Relaxed structures: Pmmn Cu3Al(100) on F-43m CdTe(110)

4 cells of Cu3Al(100) on 3 of CdTe(110), with [001] along [1-10]; the film is strained by +2.6% and −3.9% in the plane and +0.3% along its normal. The learned potential PET-MAD placed the film on the substrate, for up to three pairs of terminations. DFT then relaxed up to 6 Å on each side of the interface, with the rest of the substrate held and the rest of the film rigid, and the same atoms of each slab alone.

The interface (24 Al, 30 Cd, 72 Cu and 30 Te atoms), relaxed in r2SCAN+rVV10:
156
Lattice="4.6152 0 0 0 19.5807 0 0 0 48" pbc="T T F"
Te 4.613 5.041 7.102
Te 4.613 11.568 7.102
Te 4.613 18.095 7.102
Cd 2.304 3.733 7.908
Cd 2.304 10.26 7.908
Cd 2.304 16.787 7.908
Cd 4.614 6.459 9.522
Cd 4.614 12.986 9.522
Cd 4.614 19.512 9.522
Te 2.305 1.579 9.65
Te 2.305 8.105 9.65
Te 2.305 14.632 9.65
Cd 2.308 3.264 11.912
Te 0 4.895 11.912
Cd 2.308 9.79 11.912
Te 0 11.422 11.912
Cd 2.308 16.317 11.912
Te 0 17.949 11.912
Cd 0 0 14.22
Te 2.308 1.632 14.22
Cd 0 6.527 14.22
Te 2.308 8.159 14.22
Cd 0 13.054 14.22
Te 2.308 14.686 14.22
Cd 2.308 3.264 16.528
Te 0 4.895 16.528
Cd 2.308 9.79 16.528
Te 0 11.422 16.528
Cd 2.308 16.317 16.528
Te 0 17.949 16.528
Cd 0 0 18.835
Te 2.308 1.632 18.835
Cd 0 6.527 18.835
Te 2.308 8.159 18.835
Cd 0 13.054 18.835
Te 2.308 14.686 18.835
Cd 2.308 3.264 21.143
Te 0 4.895 21.143
Cd 2.308 9.79 21.143
Te 0 11.422 21.143
Cd 2.308 16.317 21.143
Te 0 17.949 21.143
Cd 0 0 23.45
Te 2.308 1.632 23.45
Cd 0 6.527 23.45
Te 2.308 8.159 23.45
Cd 0 13.054 23.45
Te 2.308 14.686 23.45
Te 0.016 4.827 25.706
Te 0.003 11.406 25.739
Cd 2.392 16.312 25.729
Te 0.077 17.901 25.696
Cd 2.318 3.221 25.803
Cd 2.314 9.802 25.758
Te 2.344 8.102 28.018
Te 2.306 14.58 27.955
Te 2.44 1.54 28.095
Cd 4.487 6.132 28.149
Cd 4.607 12.652 28.239
Cd 4.569 18.799 28.296
Cu 1.304 3.394 30.27
Cu 3.506 9.513 30.323
Al 1.266 15.697 30.299
Cu 3.574 2.229 30.409
Cu 3.595 4.651 30.355
Cu 1.224 8.315 30.399
Al 1.178 10.766 30.4
Cu 3.578 14.418 30.384
Cu 3.595 16.925 30.354
Al 1.179 0.957 30.504
Al 1.273 5.802 30.506
Cu 3.558 7.074 30.463
Cu 3.499 11.941 30.51
Cu 1.235 13.198 30.494
Cu 1.252 18.1 30.475
Cu 3.511 19.328 30.57
Al 4.497 3.429 32.412
Cu 4.428 15.665 32.418
Cu 2.148 2.194 32.521
Cu 2.19 4.628 32.493
Cu 2.127 7.088 32.51
Al 4.424 8.331 32.467
Cu 2.13 9.551 32.504
Cu 2.098 11.985 32.54
Al 4.407 13.216 32.539
Cu 2.121 14.445 32.474
Cu 2.156 16.873 32.459
Cu 4.4 0.984 32.567
Cu 4.444 5.872 32.597
Cu 4.415 10.764 32.565
Al 4.45 18.102 32.603
Cu 2.109 19.333 32.557
Al 1.259 0.976 34.615
Cu 3.567 2.214 34.599
Cu 1.267 3.425 34.586
Cu 3.565 4.633 34.606
Al 1.283 5.869 34.621
Cu 3.561 7.105 34.605
Cu 1.262 8.313 34.58
Cu 3.559 9.541 34.602
Al 1.254 10.766 34.621
Cu 3.543 12.003 34.618
Cu 1.265 13.226 34.61
Cu 3.544 14.441 34.58
Al 1.233 15.666 34.565
Cu 3.55 16.88 34.6
Cu 1.29 18.102 34.638
Cu 3.562 19.33 34.629
Cu 4.42 0.971 36.699
Cu 2.123 2.193 36.696
Al 4.419 3.42 36.694
Cu 2.123 4.644 36.698
Cu 4.42 5.866 36.699
Cu 2.123 7.088 36.696
Al 4.419 8.315 36.694
Cu 2.123 9.539 36.698
Cu 4.42 10.761 36.699
Cu 2.123 11.983 36.696
Al 4.419 13.21 36.694
Cu 2.123 14.434 36.698
Cu 4.42 15.656 36.699
Cu 2.123 16.878 36.696
Al 4.419 18.105 36.694
Cu 2.123 19.33 36.698
Al 1.257 0.971 38.777
Cu 3.559 2.202 38.772
Cu 1.243 3.417 38.764
Cu 3.561 4.637 38.772
Al 1.257 5.866 38.777
Cu 3.559 7.098 38.772
Cu 1.243 8.312 38.764
Cu 3.561 9.532 38.772
Al 1.257 10.761 38.777
Cu 3.559 11.993 38.772
Cu 1.243 13.207 38.764
Cu 3.561 14.427 38.772
Al 1.257 15.656 38.777
Cu 3.559 16.888 38.772
Cu 1.243 18.103 38.764
Cu 3.561 19.322 38.772
Cu 2.133 2.195 40.843
Cu 2.134 4.643 40.843
Cu 2.133 7.09 40.843
Cu 2.134 9.538 40.843
Cu 2.133 11.985 40.843
Cu 2.134 14.434 40.843
Cu 2.133 16.88 40.843
Cu 2.134 19.329 40.843
Cu 4.439 0.97 40.851
Cu 4.439 5.865 40.851
Cu 4.439 10.761 40.851
Cu 4.439 15.656 40.851
Al 4.445 3.419 40.952
Al 4.445 8.314 40.952
Al 4.445 13.209 40.952
Al 4.445 18.105 40.952

The strained slab of Pmmn Cu3Al(100) alone (24 Al and 72 Cu atoms), relaxed in r2SCAN+rVV10:
96
Lattice="4.6152 0 0 0 19.5807 0 0 0 24" pbc="T T F"
Al 1.222 0.977 6.669
Al 1.221 5.872 6.669
Al 1.221 10.767 6.67
Al 1.222 15.662 6.669
Cu 3.543 2.204 6.785
Cu 1.234 3.424 6.782
Cu 3.542 4.644 6.785
Cu 3.542 7.099 6.785
Cu 1.234 8.319 6.782
Cu 3.542 9.539 6.785
Cu 3.542 11.995 6.785
Cu 1.234 13.215 6.782
Cu 3.543 14.435 6.785
Cu 3.543 16.89 6.785
Cu 1.234 18.11 6.782
Cu 3.543 19.33 6.785
Cu 4.438 0.976 8.88
Cu 2.124 2.192 8.856
Al 4.427 3.424 8.856
Cu 2.124 4.656 8.856
Cu 4.437 5.871 8.88
Cu 2.124 7.087 8.856
Al 4.427 8.319 8.857
Cu 2.124 9.551 8.856
Cu 4.437 10.766 8.88
Cu 2.124 11.982 8.856
Al 4.428 13.214 8.856
Cu 2.125 14.447 8.856
Cu 4.437 15.662 8.88
Cu 2.125 16.877 8.855
Al 4.428 18.109 8.857
Cu 2.125 19.342 8.856
Cu 1.277 3.424 10.949
Cu 1.278 8.319 10.949
Cu 1.278 13.214 10.949
Cu 1.278 18.109 10.949
Al 1.263 0.976 10.955
Cu 3.563 2.205 10.95
Cu 3.563 4.643 10.95
Al 1.263 5.871 10.955
Cu 3.564 7.1 10.95
Cu 3.563 9.538 10.951
Al 1.262 10.766 10.955
Cu 3.564 11.995 10.95
Cu 3.563 14.433 10.95
Al 1.263 15.662 10.955
Cu 3.564 16.89 10.95
Cu 3.563 19.328 10.951
Cu 4.426 0.976 13.042
Cu 2.129 2.198 13.039
Al 4.425 3.424 13.036
Cu 2.128 4.649 13.041
Cu 4.426 5.871 13.042
Cu 2.129 7.093 13.039
Al 4.425 8.319 13.036
Cu 2.128 9.544 13.041
Cu 4.426 10.766 13.042
Cu 2.129 11.988 13.039
Al 4.425 13.215 13.036
Cu 2.128 14.439 13.041
Cu 4.426 15.661 13.042
Cu 2.129 16.883 13.039
Al 4.425 18.11 13.036
Cu 2.128 19.334 13.041
Al 1.263 0.976 15.12
Cu 3.565 2.207 15.114
Cu 1.248 3.422 15.107
Cu 3.567 4.641 15.115
Al 1.263 5.871 15.12
Cu 3.565 7.102 15.114
Cu 1.248 8.317 15.107
Cu 3.567 9.537 15.115
Al 1.263 10.766 15.12
Cu 3.565 11.998 15.114
Cu 1.248 13.212 15.107
Cu 3.567 14.432 15.115
Al 1.263 15.661 15.12
Cu 3.565 16.893 15.114
Cu 1.248 18.108 15.107
Cu 3.567 19.327 15.115
Cu 4.445 0.975 17.194
Cu 2.139 2.199 17.186
Cu 2.139 4.648 17.186
Cu 4.445 5.87 17.194
Cu 2.139 7.095 17.186
Cu 2.139 9.543 17.186
Cu 4.445 10.765 17.194
Cu 2.139 11.99 17.186
Cu 2.139 14.438 17.186
Cu 4.445 15.661 17.194
Cu 2.139 16.885 17.186
Cu 2.139 19.334 17.186
Al 4.451 3.424 17.294
Al 4.451 8.319 17.294
Al 4.451 13.214 17.294
Al 4.451 18.109 17.294
